Relaxed surfaces of Gd2WO6 (P212121)

Miller indices refer to the conventional cell with roughly a = 5.3 Å, b = 9.2 Å, c = 10.0 Å. A slab's termination, or an adsorbate's site, needn't be the most stable one. Unless it was free, the lattice is the bulk crystal's, which may come from another functional.

A (120) slab with O added as an adsorbate (Gd24O73W12), relaxed in r2SCAN with the first 34 atoms held:
109
Lattice="10.0153 0 0 0 13.9811 0 0 0 25.8912" pbc="T T F"
O 2.23 0.544 6.505
O 0.429 9.107 6.456
O 9.685 12.44 7.037
O 3.658 2.855 7.2
O 2.618 6.472 7.198
O 7.366 3.195 7.429
O 0.098 6.515 7.379
W 1.384 7.941 7.407
O 2.983 9.003 7.358
O 4.529 13.449 7.367
O 5.636 9.766 7.541
W 3.501 1.082 7.641
O 0.059 2.608 7.643
Gd 3.779 11.14 7.654
Gd 0.345 0.214 7.895
Gd 1.251 4.586 7.861
O 6.452 6.078 7.904
Gd 4.682 7.405 7.989
Gd 9.653 10.69 8.13
Gd 5.452 3.817 8.496
O 8.182 0.913 8.686
W 8.532 2.786 8.743
O 7.97 8.946 8.763
O 7.556 11.531 8.77
O 1.877 11.573 8.773
O 5.004 1.44 8.947
Gd 8.276 6.592 8.877
Gd 6.316 13.531 8.896
O 2.397 0.984 9.062
O 9.339 4.584 9.104
O 0.953 8.408 9.067
W 6.531 9.999 9.18
O 4.288 5.605 9.299
O 5.034 11.488 9.378
O 5.277 8.642 9.794
O 7.119 3.396 9.945
O 1.998 4.518 9.911
O 0.321 13.227 9.982
O 9.612 2.326 10.385
O 0.044 10.521 10.583
W 1.495 11.86 10.645
O 4.357 3.444 10.764
Gd 3.711 1.215 11.03
W 3.469 5.219 10.977
O 7.324 7.092 10.957
O 5.658 13.727 11.016
O 3.165 7.073 11.062
O 6.774 10.313 11.095
O 2.608 10.412 11.098
O 9.946 6.535 11.168
O 2.89 12.981 11.159
Gd 1.32 8.478 11.338
Gd 0.282 4.186 11.425
Gd 4.658 11.421 11.638
Gd 9.68 0.562 11.728
Gd 6.327 3.517 12.048
Gd 5.305 7.804 11.96
O 4.924 5.465 12.207
O 7.926 12.99 12.237
O 7.626 1.572 12.251
O 1.765 1.695 12.282
O 8.155 4.917 12.263
O 2.31 4.913 12.417
W 8.491 6.769 12.389
Gd 8.681 10.773 12.432
O 0.653 12.225 12.399
O 9.386 8.54 12.647
W 6.528 0.128 12.741
O 5.083 1.481 12.844
O 4.634 9.665 12.987
O 2.155 8.551 13.43
O 5.342 12.727 13.371
O 7.041 7.47 13.466
O 0.269 3.345 13.581
O 0.051 0.522 13.987
O 9.338 6.3 14.031
W 1.541 2 14.185
O 5.956 3.616 14.319
O 4.394 7.411 14.28
Gd 3.353 5.394 14.482
O 0.052 10.477 14.537
O 7.574 11.163 14.51
Gd 1.374 12.464 14.508
O 6.877 0.436 14.593
O 2.572 0.467 14.609
O 2.983 3.051 14.603
W 3.566 9.189 14.649
O 3.195 11.057 14.68
Gd 0.536 8.022 14.876
Gd 4.666 1.31 15.257
Gd 9.728 4.55 15.407
O 1.498 5.902 15.446
Gd 5.402 11.777 15.416
Gd 6.36 7.445 15.541
Gd 8.796 0.876 15.707
O 5.107 9.397 15.729
O 0.653 2.246 15.83
O 8.008 2.999 16.012
W 6.411 4.073 15.978
O 5.158 5.508 16.035
O 2.415 8.742 15.954
W 8.82 10.684 15.969
O 9.615 12.673 15.961
O 8.563 8.868 16.069
O 7.679 5.518 16.179
O 4.713 13.512 16.318
O 7.242 11.353 16.741
O 5.465 2.893 16.924
O 9.918 10.979 17.384

A (120) slab with O2H added as an adsorbate (Gd24HO74W12, net moment 1 μB), relaxed in r2SCAN with the first 34 atoms held:
111
Lattice="10.0153 0 0 0 13.9811 0 0 0 25.8912" pbc="T T F"
O 2.23 0.544 6.505
O 0.429 9.107 6.456
O 9.685 12.44 7.037
O 3.658 2.855 7.2
O 2.618 6.472 7.198
O 7.366 3.195 7.429
O 0.098 6.515 7.379
W 1.384 7.941 7.407
O 2.983 9.003 7.358
O 4.529 13.449 7.367
O 5.636 9.766 7.541
W 3.501 1.082 7.641
O 0.059 2.608 7.643
Gd 3.779 11.14 7.654
Gd 0.345 0.214 7.895
Gd 1.251 4.586 7.861
O 6.452 6.078 7.904
Gd 4.682 7.405 7.989
Gd 9.653 10.69 8.13
Gd 5.452 3.817 8.496
O 8.182 0.913 8.686
W 8.532 2.786 8.743
O 7.97 8.946 8.763
O 7.556 11.531 8.77
O 1.877 11.573 8.773
O 5.004 1.44 8.947
Gd 8.276 6.592 8.877
Gd 6.316 13.531 8.896
O 2.397 0.984 9.062
O 9.339 4.584 9.104
O 0.953 8.408 9.067
W 6.531 9.999 9.18
O 4.288 5.605 9.299
O 5.034 11.488 9.378
O 5.286 8.642 9.797
O 7.12 3.396 9.945
O 2.001 4.519 9.913
O 0.321 13.228 9.986
O 9.609 2.33 10.387
O 0.048 10.516 10.548
W 1.493 11.857 10.642
O 4.36 3.442 10.77
Gd 3.709 1.217 11.034
W 3.475 5.219 10.982
O 7.341 7.104 10.959
O 5.655 13.717 11.02
O 3.171 7.075 11.066
O 6.77 10.32 11.096
O 2.608 10.412 11.096
O 9.959 6.542 11.184
O 2.88 12.983 11.172
Gd 1.33 8.476 11.348
Gd 0.29 4.188 11.428
Gd 4.65 11.426 11.646
Gd 9.678 0.569 11.727
Gd 5.308 7.802 11.966
Gd 6.334 3.515 12.053
O 4.936 5.467 12.2
O 7.93 12.988 12.232
O 7.628 1.567 12.261
O 1.769 1.71 12.276
O 8.161 4.925 12.27
Gd 8.654 10.762 12.349
O 2.318 4.92 12.422
W 8.501 6.775 12.399
O 0.64 12.188 12.402
W 6.525 0.12 12.746
O 9.39 8.564 12.656
O 5.087 1.47 12.847
O 4.622 9.664 12.981
O 2.149 8.553 13.449
O 5.362 12.71 13.386
O 7.044 7.475 13.463
O 0.278 3.356 13.585
O 0.069 0.522 13.975
O 9.343 6.318 14.043
W 1.552 2.012 14.184
O 5.961 3.61 14.32
O 4.401 7.422 14.283
Gd 3.351 5.415 14.502
O 7.533 11.07 14.452
Gd 1.362 12.488 14.501
O 6.886 0.417 14.599
O 2.585 0.479 14.597
O 2.987 3.067 14.607
W 3.565 9.199 14.653
O 0.165 10.465 14.656
O 3.203 11.068 14.692
Gd 0.52 8.052 14.912
Gd 4.674 1.322 15.268
Gd 9.733 4.552 15.414
O 1.495 5.909 15.469
Gd 6.378 7.463 15.541
Gd 5.394 11.784 15.462
Gd 8.812 0.834 15.695
O 5.113 9.409 15.733
O 0.66 2.23 15.829
W 8.72 10.794 15.804
O 9.553 12.583 15.932
O 8.015 2.985 15.994
W 6.428 4.073 15.977
O 5.176 5.514 16.023
O 2.425 8.752 15.968
O 8.509 8.95 15.973
O 7.695 5.516 16.186
O 4.695 13.533 16.33
O 5.477 2.907 16.934
O 7.209 11.48 16.92
O 9.446 10.631 17.769
H 7.491 11.523 17.869
O 8.857 11.132 18.805
